Relaxed structures: SrMgC2O6

In SrMgC2O6, one C atom in 8 was replaced by Si, Ga or Ge. All runs used one cell of 40 atoms, in which the atoms and the lattice relaxed.

SrMgC2O6 (R-3), relaxed in r2SCAN (our DFT code):
{"group": "R-3", "cell": {"a": 4.912, "c": 16.451}, "sites": [["C", "6c", 0, 0, 0.2397], ["Mg", "3b", 0, 0, 0.5], ["O", "18f", 0.0469, 0.4408, 0.908], ["Sr", "3a", 0, 0, 0]]}

SrMgC2O6 (R-3), relaxed in r2SCAN+rVV10 (our DFT code):
{"group": "R-3", "cell": {"a": 4.903, "c": 16.284}, "sites": [["C", "6c", 0, 0, 0.24], ["Mg", "3b", 0, 0, 0.5], ["O", "18f", 0.0461, 0.4411, 0.9083], ["Sr", "3a", 0, 0, 0]]}

SrMgC2O6 (R-3), relaxed in rev-vdW-DF2 (CP2K):
{"group": "R-3", "cell": {"a": 4.966, "c": 16.604}, "sites": [["C", "6c", 0, 0, 0.2402], ["Mg", "3b", 0, 0, 0.5], ["O", "18f", 0.0465, 0.6093, 0.9088], ["Sr", "3a", 0, 0, 0]]}

Si substituting for C in SrMgC2O6 (R-3), 1 in 8, relaxed in r2SCAN (our DFT code):
{"group": "R3", "cell": {"a": 9.906, "c": 16.445}, "sites": [["C", "3a", 0, 0, 0.2596], ["C", "9b", 0.0008, 0.4905, 0.26], ["C", "9b", 0.1513, 0.3357, 0.0721], ["Mg", "3a", 0, 0, 0.9963], ["Mg", "9b", 0.0005, 0.5142, 0.0016], ["O", "9b", 0.0163, 0.2149, 0.5937], ["O", "9b", 0.0248, 0.6305, 0.2565], ["O", "9b", 0.0415, 0.3685, 0.076], ["O", "9b", 0.0572, 0.1482, 0.2565], ["O", "9b", 0.0741, 0.8822, 0.0761], ["O", "9b", 0.1529, 0.7066, 0.0692], ["O", "9b", 0.163, 0.1511, 0.7446], ["O", "9b", 0.1797, 0.4725, 0.5929], ["Si", "3a", 0, 0, 0.7418], ["Sr", "3a", 0, 0, 0.4987], ["Sr", "9b", 0.1752, 0.8151, 0.8354]]}

Si substituting for C in SrMgC2O6 (R-3), 1 in 8, relaxed in PBEsol (our DFT code):
{"group": "R3", "cell": {"a": 9.898, "c": 16.402}, "sites": [["C", "3a", 0, 0, 0.2587], ["C", "9b", 0.001, 0.4907, 0.2601], ["C", "9b", 0.1514, 0.3357, 0.0722], ["Mg", "3a", 0, 0, 0.996], ["Mg", "9b", 0.0006, 0.5141, 0.0016], ["O", "9b", 0.0166, 0.2123, 0.5941], ["O", "9b", 0.0224, 0.6302, 0.2567], ["O", "9b", 0.0396, 0.3664, 0.0762], ["O", "9b", 0.057, 0.1487, 0.2555], ["O", "9b", 0.0721, 0.88, 0.0761], ["O", "9b", 0.1549, 0.7066, 0.0694], ["O", "9b", 0.1636, 0.1527, 0.7451], ["O", "9b", 0.1768, 0.4717, 0.5929], ["Si", "3a", 0, 0, 0.7411], ["Sr", "3a", 0, 0, 0.4988], ["Sr", "9b", 0.1748, 0.8148, 0.8353]]}

Si substituting for C in SrMgC2O6 (R-3), 1 in 8, relaxed in r2SCAN+rVV10 (our DFT code):
{"group": "R3", "cell": {"a": 9.884, "c": 16.28}, "sites": [["C", "3a", 0, 0, 0.2599], ["C", "9b", 0.0007, 0.4901, 0.2595], ["C", "9b", 0.1508, 0.3357, 0.0723], ["Mg", "3a", 0, 0, 0.996], ["Mg", "9b", 0.1524, 0.819, 0.335], ["O", "9b", 0.0154, 0.2149, 0.5933], ["O", "9b", 0.0251, 0.6304, 0.256], ["O", "9b", 0.0412, 0.3692, 0.0765], ["O", "9b", 0.0579, 0.1485, 0.2567], ["O", "9b", 0.0749, 0.8834, 0.0763], ["O", "9b", 0.1527, 0.7068, 0.0692], ["O", "9b", 0.1629, 0.1519, 0.7451], ["O", "9b", 0.1795, 0.473, 0.5924], ["Si", "3a", 0, 0, 0.7427], ["Sr", "3a", 0, 0, 0.4986], ["Sr", "9b", 0.1759, 0.8147, 0.8355]]}

Si substituting for C in SrMgC2O6 (R-3), 1 in 8, relaxed in HSE06 (our DFT code):
{"group": "R3", "cell": {"a": 9.9, "c": 16.624}, "sites": [["C", "3a", 0, 0, 0.2593], ["C", "9b", 0.0009, 0.492, 0.2605], ["C", "9b", 0.1526, 0.3355, 0.0719], ["Mg", "3a", 0, 0, 0.9966], ["Mg", "9b", 0.0017, 0.5137, 0.0016], ["O", "9b", 0.0185, 0.2145, 0.5944], ["O", "9b", 0.0238, 0.6311, 0.2572], ["O", "9b", 0.0418, 0.3661, 0.0754], ["O", "9b", 0.0537, 0.1471, 0.2565], ["O", "9b", 0.0716, 0.8786, 0.0755], ["O", "9b", 0.1536, 0.7064, 0.0696], ["O", "9b", 0.1635, 0.1499, 0.7441], ["O", "9b", 0.1799, 0.4714, 0.5932], ["Si", "3a", 0, 0, 0.7403], ["Sr", "3a", 0, 0, 0.4988], ["Sr", "9b", 0.1735, 0.816, 0.835]]}

Ga substituting for C in SrMgC2O6 (R-3), 1 in 8, spin-polarized, relaxed in r2SCAN (our DFT code):
{"group": "R3", "cell": {"a": 9.933, "c": 16.568}, "sites": [["C", "3a", 0, 0, 0.2608], ["C", "9b", 0.0004, 0.4892, 0.2597], ["C", "9b", 0.1473, 0.3361, 0.0723], ["Ga", "3a", 0, 0, 0.7441], ["Mg", "3a", 0, 0, 0.9972], ["Mg", "9b", 0.1493, 0.8159, 0.3343], ["O", "9b", 0.0148, 0.2169, 0.5923], ["O", "9b", 0.026, 0.6292, 0.2546], ["O", "9b", 0.0379, 0.3688, 0.0752], ["O", "9b", 0.0614, 0.1482, 0.2576], ["O", "9b", 0.0789, 0.8856, 0.078], ["O", "9b", 0.1592, 0.6706, 0.4118], ["O", "9b", 0.1595, 0.7119, 0.0684], ["O", "9b", 0.1802, 0.4731, 0.5949], ["Sr", "3a", 0, 0, 0.5018], ["Sr", "9b", 0.177, 0.8152, 0.838]]}

Ga substituting for C in SrMgC2O6 (R-3), 1 in 8, spin-polarized, relaxed in PBEsol (our DFT code):
{"group": "R3", "cell": {"a": 9.923, "c": 16.541}, "sites": [["C", "3a", 0, 0, 0.2601], ["C", "9b", 0.0003, 0.4886, 0.2596], ["C", "9b", 0.1469, 0.3359, 0.0725], ["Ga", "3a", 0, 0, 0.744], ["Mg", "3a", 0, 0, 0.9967], ["Mg", "9b", 0.1492, 0.8152, 0.3342], ["O", "9b", 0.0148, 0.2147, 0.5919], ["O", "9b", 0.0232, 0.6282, 0.2549], ["O", "9b", 0.0359, 0.367, 0.0753], ["O", "9b", 0.0617, 0.1489, 0.2568], ["O", "9b", 0.0777, 0.8848, 0.0782], ["O", "9b", 0.1575, 0.6691, 0.4122], ["O", "9b", 0.161, 0.7121, 0.0689], ["O", "9b", 0.177, 0.4727, 0.595], ["Sr", "3a", 0, 0, 0.5017], ["Sr", "9b", 0.1763, 0.8144, 0.8378]]}

Ga substituting for C in SrMgC2O6 (R-3), 1 in 8, spin-polarized, relaxed in r2SCAN+rVV10 (our DFT code):
{"group": "R3", "cell": {"a": 9.91, "c": 16.398}, "sites": [["C", "3a", 0, 0, 0.2598], ["C", "9b", 0.0003, 0.489, 0.258], ["C", "9b", 0.1471, 0.3361, 0.0713], ["Ga", "3a", 0, 0, 0.7444], ["Mg", "3a", 0, 0, 0.9961], ["Mg", "9b", 0.1493, 0.8156, 0.3333], ["O", "9b", 0.0142, 0.2173, 0.5906], ["O", "9b", 0.0267, 0.6296, 0.2529], ["O", "9b", 0.0374, 0.3689, 0.0743], ["O", "9b", 0.062, 0.1486, 0.2565], ["O", "9b", 0.0788, 0.8858, 0.077], ["O", "9b", 0.1586, 0.6701, 0.4111], ["O", "9b", 0.1597, 0.7118, 0.0671], ["O", "9b", 0.1809, 0.4738, 0.5933], ["Sr", "3a", 0, 0, 0.5007], ["Sr", "9b", 0.1782, 0.8154, 0.8373]]}

Ge substituting for C in SrMgC2O6 (R-3), 1 in 8, relaxed in r2SCAN (our DFT code):
{"group": "R3", "cell": {"a": 9.935, "c": 16.487}, "sites": [["C", "3a", 0, 0, 0.2593], ["C", "9b", 0.0016, 0.4914, 0.2603], ["C", "9b", 0.1499, 0.3362, 0.0718], ["Ge", "3a", 0, 0, 0.7396], ["Mg", "3a", 0, 0, 0.9967], ["Mg", "9b", 0.0033, 0.5163, 0.0012], ["O", "9b", 0.0166, 0.2138, 0.5949], ["O", "9b", 0.0253, 0.6307, 0.2556], ["O", "9b", 0.0398, 0.368, 0.0762], ["O", "9b", 0.0588, 0.1479, 0.2561], ["O", "9b", 0.0755, 0.8823, 0.0764], ["O", "9b", 0.1567, 0.7091, 0.0676], ["O", "9b", 0.1703, 0.6774, 0.4121], ["O", "9b", 0.179, 0.4711, 0.5936], ["Sr", "3a", 0, 0, 0.4985], ["Sr", "9b", 0.1771, 0.8149, 0.8363]]}

Ge substituting for C in SrMgC2O6 (R-3), 1 in 8, relaxed in PBEsol (our DFT code):
{"group": "R3", "cell": {"a": 9.926, "c": 16.447}, "sites": [["C", "3a", 0, 0, 0.2583], ["C", "9b", 0.002, 0.4917, 0.2606], ["C", "9b", 0.1502, 0.3361, 0.072], ["Ge", "3a", 0, 0, 0.7375], ["Mg", "3a", 0, 0, 0.9964], ["Mg", "9b", 0.0037, 0.5162, 0.0012], ["O", "9b", 0.017, 0.211, 0.5955], ["O", "9b", 0.023, 0.6305, 0.2558], ["O", "9b", 0.0382, 0.366, 0.0765], ["O", "9b", 0.0584, 0.1484, 0.255], ["O", "9b", 0.0733, 0.8801, 0.0764], ["O", "9b", 0.1584, 0.7089, 0.0679], ["O", "9b", 0.1691, 0.677, 0.4124], ["O", "9b", 0.176, 0.4701, 0.5939], ["Sr", "3a", 0, 0, 0.4985], ["Sr", "9b", 0.1763, 0.8146, 0.836]]}

Ge substituting for C in SrMgC2O6 (R-3), 1 in 8, relaxed in r2SCAN+rVV10 (our DFT code):
{"group": "R3", "cell": {"a": 9.913, "c": 16.321}, "sites": [["C", "3a", 0, 0, 0.2596], ["C", "9b", 0.0016, 0.4911, 0.2598], ["C", "9b", 0.1496, 0.3362, 0.0719], ["Ge", "3a", 0, 0, 0.7407], ["Mg", "3a", 0, 0, 0.9965], ["Mg", "9b", 0.0028, 0.5162, 0.0012], ["O", "9b", 0.0158, 0.2139, 0.5945], ["O", "9b", 0.0259, 0.6308, 0.2549], ["O", "9b", 0.0395, 0.3685, 0.0766], ["O", "9b", 0.0593, 0.1482, 0.2563], ["O", "9b", 0.0759, 0.8832, 0.0766], ["O", "9b", 0.1566, 0.7092, 0.0675], ["O", "9b", 0.1695, 0.6766, 0.4125], ["O", "9b", 0.1792, 0.4716, 0.5931], ["Sr", "3a", 0, 0, 0.4985], ["Sr", "9b", 0.1779, 0.8148, 0.8366]]}

Ge substituting for C in SrMgC2O6 (R-3), 1 in 8, relaxed in HSE06 (our DFT code):
{"group": "R3", "cell": {"a": 9.93, "c": 16.663}, "sites": [["C", "3a", 0, 0, 0.2591], ["C", "9b", 0.0018, 0.4926, 0.2609], ["C", "9b", 0.1507, 0.336, 0.0717], ["Ge", "3a", 0, 0, 0.7378], ["Mg", "3a", 0, 0, 0.9967], ["Mg", "9b", 0.0046, 0.5164, 0.0013], ["O", "9b", 0.0188, 0.2132, 0.5957], ["O", "9b", 0.0241, 0.6309, 0.2563], ["O", "9b", 0.04, 0.3661, 0.0757], ["O", "9b", 0.0556, 0.147, 0.2561], ["O", "9b", 0.0739, 0.8798, 0.0759], ["O", "9b", 0.1574, 0.7093, 0.0681], ["O", "9b", 0.1715, 0.6787, 0.4114], ["O", "9b", 0.1788, 0.4699, 0.5938], ["Sr", "3a", 0, 0, 0.4985], ["Sr", "9b", 0.175, 0.815, 0.8357]]}
